Relaxed surfaces of W31N48 (P-31m)

Miller indices refer to the conventional cell with roughly a = 10.0 Å, c = 10.0 Å. A slab's termination, or an adsorbate's site, needn't be the most stable one. Unless it was free, the lattice is the bulk crystal's, which may come from another functional.

A (0001) slab (96 N and 62 W atoms, net moment 3.1 μB), relaxed in r2SCAN with the first 83 atoms held:
158
Lattice="9.9953 0 0 -4.9976 8.6562 0 0 0 34.783" pbc="T T F"
W 0 0 12.381
W 4.998 0 12.381
W -2.499 4.328 12.381
W 2.499 4.328 12.381
N 1.601 0 13.607
N 6.61 0 13.632
N -0.801 1.387 13.607
N 4.198 1.4 13.614
N 1.693 2.932 13.632
N 6.684 2.935 13.614
N -0.887 4.335 13.614
N 4.111 4.321 13.614
N -3.305 5.725 13.632
N 1.686 5.721 13.614
N -0.8 7.256 13.614
N 4.197 7.269 13.607
W 3.268 0 14.879
W 8.291 0 14.929
W 0.852 1.476 14.929
W 5.858 1.493 14.883
W -1.634 2.83 14.879
W 3.361 2.836 14.883
W 0.776 4.329 14.883
W 5.773 4.327 14.883
W -1.637 5.82 14.883
W 3.364 5.826 14.879
W -4.146 7.18 14.929
W 0.861 7.164 14.883
N 1.66 0 16.04
N -0.83 1.438 16.04
N 4.167 7.218 16.04
N 4.201 1.395 16.146
N 6.686 2.941 16.146
N -0.892 4.336 16.146
N 4.105 4.32 16.146
N 1.689 5.715 16.146
N -0.796 7.261 16.146
N 6.604 0 16.166
N 1.696 2.937 16.166
N -3.302 5.719 16.166
W 4.998 0 17.392
W -2.499 4.328 17.392
W 2.499 4.328 17.392
N 3.391 0 18.617
N 5.794 1.395 18.637
N -1.696 2.937 18.617
N 3.309 2.941 18.637
N 0.892 4.336 18.637
N 5.89 4.32 18.637
N -1.689 5.715 18.637
N 3.302 5.719 18.617
N 0.796 7.261 18.637
N 8.335 0 18.743
N 0.83 1.438 18.743
N -4.167 7.218 18.743
W 1.704 0 19.854
W 6.727 0 19.904
W -0.852 1.476 19.854
W 4.137 1.493 19.9
W 1.634 2.83 19.904
W 6.634 2.836 19.9
W -0.776 4.329 19.9
W 4.222 4.327 19.9
W -3.364 5.826 19.904
W 1.637 5.82 19.9
W -0.861 7.164 19.9
W 4.146 7.18 19.854
N 3.385 0 21.151
N 8.394 0 21.177
N 0.801 1.387 21.177
N 5.797 1.4 21.169
N -1.693 2.932 21.151
N 3.311 2.935 21.169
N 0.887 4.335 21.169
N 5.884 4.321 21.169
N -1.686 5.721 21.169
N 3.305 5.725 21.151
N -4.197 7.269 21.177
N 0.8 7.256 21.169
W 0 0 22.402
W 4.998 0 22.402
W -2.499 4.328 22.402
W 2.499 4.328 22.402
W -2.5 4.329 7.691
N -1.671 2.894 8.518
N 5.839 4.327 8.52
N -1.669 5.763 8.52
N 8.35 0.021 8.714
N 0.805 1.435 8.714
N 5.815 1.415 8.722
N 3.341 2.913 8.723
N 0.865 4.327 8.722
N 3.339 5.737 8.722
N -4.18 7.241 8.713
N 0.804 7.219 8.723
N -1.64 8.634 8.722
W 6.715 0.012 9.812
W 4.154 1.489 9.813
W 1.63 2.847 9.812
W 1.631 5.803 9.813
W 4.154 7.166 9.809
W -3.285 8.641 9.809
W -0.845 1.463 9.853
W 6.631 2.827 9.903
W -0.766 4.328 9.903
W 4.191 4.327 9.861
W -3.366 5.83 9.9
W -0.845 7.19 9.861
N 8.409 0 11.136
N 0.793 1.374 11.136
N -1.692 2.93 11.137
N 3.291 2.954 11.146
N 5.883 4.329 11.138
N -1.693 5.726 11.138
N 3.291 5.699 11.144
N 0.794 7.283 11.146
N -1.583 8.655 11.144
N 5.805 1.392 11.165
N 0.89 4.325 11.165
N -4.193 7.262 11.154
N 1.6 0.008 23.648
N 6.691 2.945 23.638
N -0.898 4.334 23.638
N 4.191 7.275 23.648
N -0.798 1.382 23.659
N 4.189 1.396 23.657
N 1.695 2.934 23.677
N 4.108 4.329 23.675
N -3.296 5.708 23.652
N 1.694 5.726 23.657
N -0.805 7.263 23.675
N 1.609 8.655 23.677
W 3.239 0.006 24.903
W 5.869 1.524 24.901
W 3.354 2.848 24.908
W 0.743 4.335 24.901
W 3.372 5.854 24.903
W 0.854 7.175 24.908
W 8.319 0.002 24.968
W 0.837 1.453 24.968
W -1.646 2.85 24.974
W 5.82 4.33 24.963
W -1.663 5.781 24.963
W -4.146 7.181 24.976
N 1.656 0.012 26.107
N -0.824 1.427 26.108
N 6.657 2.899 26.099
N -0.842 4.34 26.099
N -3.322 5.754 26.103
N 4.159 7.228 26.107
N 6.647 0.014 26.287
N 4.157 1.457 26.263
N 1.662 2.907 26.287
N 4.152 4.342 26.285
N 1.657 5.785 26.263
N -0.839 7.231 26.285
W 4.981 0.023 27.106
W 2.487 4.354 27.106

A (0001) slab (96 N and 62 W atoms, net moment 4.8 μB), relaxed in r2SCAN with the first 79 atoms held:
158
Lattice="9.9953 0 0 -4.9976 8.6562 0 0 0 33.5574" pbc="T T F"
W 0 0 12.381
W 4.998 0 12.381
W -2.499 4.328 12.381
W 2.499 4.328 12.381
N 1.601 0 13.607
N 6.61 0 13.632
N -0.801 1.387 13.607
N 4.198 1.4 13.614
N 1.693 2.932 13.632
N 6.684 2.935 13.614
N -0.887 4.335 13.614
N 4.111 4.321 13.614
N -3.305 5.725 13.632
N 1.686 5.721 13.614
N -0.8 7.256 13.614
N 4.197 7.269 13.607
W 3.268 0 14.879
W 8.291 0 14.929
W 0.852 1.476 14.929
W 5.858 1.493 14.883
W -1.634 2.83 14.879
W 3.361 2.836 14.883
W 0.776 4.329 14.883
W 5.773 4.327 14.883
W -1.637 5.82 14.883
W 3.364 5.826 14.879
W -4.146 7.18 14.929
W 0.861 7.164 14.883
N 1.66 0 16.04
N -0.83 1.438 16.04
N 4.167 7.218 16.04
N 4.201 1.395 16.146
N 6.686 2.941 16.146
N -0.892 4.336 16.146
N 4.105 4.32 16.146
N 1.689 5.715 16.146
N -0.796 7.261 16.146
N 6.604 0 16.166
N 1.696 2.937 16.166
N -3.302 5.719 16.166
W 4.998 0 17.392
W -2.499 4.328 17.392
W 2.499 4.328 17.392
N 3.391 0 18.617
N 5.794 1.395 18.637
N -1.696 2.937 18.617
N 3.309 2.941 18.637
N 0.892 4.336 18.637
N 5.89 4.32 18.637
N -1.689 5.715 18.637
N 3.302 5.719 18.617
N 0.796 7.261 18.637
N 8.335 0 18.743
N 0.83 1.438 18.743
N -4.167 7.218 18.743
W 1.704 0 19.854
W 6.727 0 19.904
W -0.852 1.476 19.854
W 4.137 1.493 19.9
W 1.634 2.83 19.904
W 6.634 2.836 19.9
W -0.776 4.329 19.9
W 4.222 4.327 19.9
W -3.364 5.826 19.904
W 1.637 5.82 19.9
W -0.861 7.164 19.9
W 4.146 7.18 19.854
N 3.385 0 21.151
N 8.394 0 21.177
N 0.801 1.387 21.177
N 5.797 1.4 21.169
N -1.693 2.932 21.151
N 3.311 2.935 21.169
N 0.887 4.335 21.169
N 5.884 4.321 21.169
N -1.686 5.721 21.169
N 3.305 5.725 21.151
N -4.197 7.269 21.177
N 0.8 7.256 21.169
W 5.025 0 7.611
W 2.485 4.304 7.611
W -2.513 4.352 7.611
N 3.356 0 8.454
N 5.834 1.445 8.507
N -1.678 2.907 8.454
N 3.332 2.881 8.507
N 0.829 4.326 8.507
N 5.827 4.33 8.507
N 3.319 5.749 8.454
N -1.666 5.775 8.507
N 0.837 7.211 8.507
N 8.322 0 8.619
N 0.837 1.449 8.619
N -4.161 7.207 8.619
W 1.658 0 9.761
W -0.829 1.436 9.761
W 4.137 1.488 9.837
W 6.638 2.839 9.837
W -0.78 4.327 9.837
W 4.218 4.329 9.837
W 1.64 5.817 9.837
W -0.86 7.168 9.837
W 4.169 7.22 9.761
W 6.735 0 9.854
W 1.63 2.823 9.854
W -3.368 5.833 9.854
N 3.386 0 11.063
N 8.404 0 11.092
N 0.795 1.378 11.092
N 5.796 1.395 11.104
N -1.693 2.933 11.063
N 3.308 2.94 11.104
N 0.892 4.334 11.104
N 5.89 4.322 11.104
N -1.69 5.717 11.104
N 3.304 5.723 11.063
N -4.202 7.278 11.092
N 0.798 7.261 11.104
W 0 0 22.411
W 4.985 0 22.449
W -2.493 4.317 22.449
W 2.505 4.339 22.449
N 1.593 0 23.648
N 6.588 0 23.642
N -0.796 1.379 23.648
N 4.195 1.384 23.638
N 6.7 2.941 23.638
N 1.703 2.951 23.642
N -0.899 4.324 23.638
N 4.099 4.332 23.638
N -3.294 5.706 23.642
N 1.702 5.715 23.638
N -0.803 7.272 23.638
N 4.201 7.277 23.648
W 3.277 0 24.967
W 8.284 0 24.969
W 0.856 1.482 24.969
W 5.853 1.484 24.968
W -1.639 2.838 24.967
W 3.356 2.845 24.968
W 0.786 4.329 24.968
W 5.784 4.327 24.968
W -1.642 5.811 24.968
W 3.359 5.818 24.967
W -4.142 7.174 24.969
W 0.856 7.173 24.968
N 1.629 0 26.069
N 6.623 0 26.063
N -0.815 1.411 26.069
N 4.18 1.412 26.062
N 1.686 2.921 26.063
N 6.683 2.914 26.062
N -0.867 4.326 26.062
N 4.13 4.33 26.062
N -3.311 5.736 26.063
N 1.685 5.742 26.062
N -0.818 7.244 26.062
N 4.183 7.245 26.069

A (10-11) slab (96 N and 62 W atoms, net moment 2.3 μB), relaxed in r2SCAN with the first 59 atoms held:
158
Lattice="9.9953 0 0 4.9976 13.2423 0 0 0 27.7443" pbc="T T F"
N 1.693 2.822 11.71
N 6.684 2.807 11.701
N 5.794 9.438 11.707
N 10.825 9.547 11.744
W 2.499 0.963 11.949
W 7.496 0.963 11.949
W 4.998 7.584 11.949
N 9.165 5.621 12.153
N 4.201 5.73 12.191
N 8.303 12.346 12.188
N 13.306 12.361 12.196
W 8.361 3.833 12.449
W 9.143 10.413 12.442
W 3.361 3.832 12.456
W 4.137 10.458 12.459
N 4.111 1.901 12.75
N 9.109 1.892 12.761
N 3.391 8.512 12.75
N 8.335 8.607 12.833
N 6.686 4.719 13.361
N 11.691 4.737 13.37
N 5.797 11.358 13.359
N 10.796 11.355 13.374
W 5.773 2.857 13.584
W 10.771 2.856 13.585
W 11.699 9.448 13.559
W 6.727 9.485 13.591
N 1.686 0.986 13.809
N 6.69 0.997 13.824
N 5.794 7.614 13.819
N 10.825 7.667 13.921
N 4.105 3.818 14.404
N 9.103 3.807 14.417
N 8.394 10.448 14.423
N 13.38 10.429 14.407
W 3.364 1.874 14.715
W 8.359 1.882 14.714
W 4.137 8.507 14.718
W 9.143 8.483 14.676
N 3.309 6.604 14.988
N 8.3 6.592 14.973
N 9.195 13.21 14.976
N 14.193 13.225 14.971
W 2.499 4.755 15.224
W 7.496 4.755 15.224
W 4.998 11.376 15.224
W 9.995 11.376 15.224
N 1.689 2.906 15.46
N 6.693 2.918 15.476
N 5.797 9.527 15.477
N 10.796 9.542 15.472
W 0.861 1.003 15.731
W 6.634 7.628 15.735
W 11.629 7.635 15.733
W 5.85 1.027 15.773
N 5.89 5.702 16.032
N 10.888 5.692 16.044
N 6.61 12.323 16.042
N 11.596 12.304 16.026
N 0.73 0.223 7.394
N 3.77 2.818 7.612
N 8.924 2.763 7.551
N 8.763 9.443 7.647
N 3.822 9.429 7.683
W 9.251 0.962 8.128
W 4.125 1.106 8.276
W 3.422 7.704 8.326
N 8.266 12.296 8.349
N 4.317 5.706 8.356
N 9.316 5.804 8.413
W 8.405 7.709 8.382
N 13.16 12.34 8.371
W 7.592 10.394 8.749
W 10.021 3.591 8.824
W 4.953 3.747 8.792
N 6.653 8.482 8.802
W 12.563 10.32 8.79
N 5.835 1.876 8.853
N 11.686 8.539 8.863
W 1.62 0.043 9.199
N 0.768 1.95 9.177
W 6.59 0.072 9.271
W 5.889 6.73 9.33
N 6.653 4.763 9.448
N 11.619 4.771 9.435
W 10.909 6.773 9.413
N 5.864 11.354 9.439
N 10.872 11.367 9.448
N 9.164 7.7 10.042
N 3.295 0.964 10.058
N 8.268 0.974 10.072
N 4.151 7.626 10.108
W 3.327 5.671 10.265
W 8.332 5.731 10.328
W 9.191 12.306 10.264
W 14.184 12.328 10.269
N 4.223 3.778 10.527
N 9.173 3.826 10.515
N 8.289 10.398 10.504
N 13.294 10.423 10.521
N 0.868 0.013 11.137
N 5.862 0.017 11.15
N 11.662 6.563 11.121
N 6.649 6.642 11.213
W 5.891 4.711 11.437
W 10.853 4.737 11.44
W 6.615 11.343 11.419
W 11.616 11.341 11.444
N 4.164 1.872 16.539
N 9.191 1.878 16.649
N 8.32 8.506 16.646
N 3.328 8.511 16.661
W 8.26 0.034 16.858
W 3.306 0.084 16.874
W 4.234 6.66 16.855
W 9.22 6.66 16.861
N 3.32 4.772 17.087
N 8.348 4.777 17.063
N 9.151 11.405 17.066
N 14.167 11.398 17.067
N 6.643 0.907 17.678
N 1.624 0.975 17.717
N 5.887 7.594 17.706
N 10.885 7.575 17.72
W 6.651 5.673 17.952
W 11.647 5.656 18.004
W 5.831 12.286 17.981
W 10.809 12.334 17.965
N 5.705 3.694 18.094
N 10.854 3.693 18.185
N 6.648 10.294 18.153
N 11.656 10.329 18.173
W 10.093 1.821 18.594
W 7.486 8.434 18.558
W 12.464 8.442 18.556
N 9.163 0.059 18.808
N 3.364 6.653 18.825
N 8.327 6.651 18.828
N 9.141 13.193 18.762
W 9.089 4.74 18.924
W 4.146 4.781 18.933
W 8.316 11.476 18.952
W 13.284 11.508 18.965
N 8.391 2.974 19.379
N 9.058 9.645 19.379
N 4.046 9.673 19.362
W 6.626 3.606 19.661
N 5.866 5.382 19.892
W 5.766 10.193 19.88
W 10.779 10.195 19.898
W 1.651 3.718 20.009
N 10.694 5.377 20.011
N 6.664 11.944 19.966
N 11.793 11.861 20.128
N 10.755 2.096 20.333
N 3.51 3.625 20.285
N 6.737 8.696 20.306
N 11.73 8.679 20.31
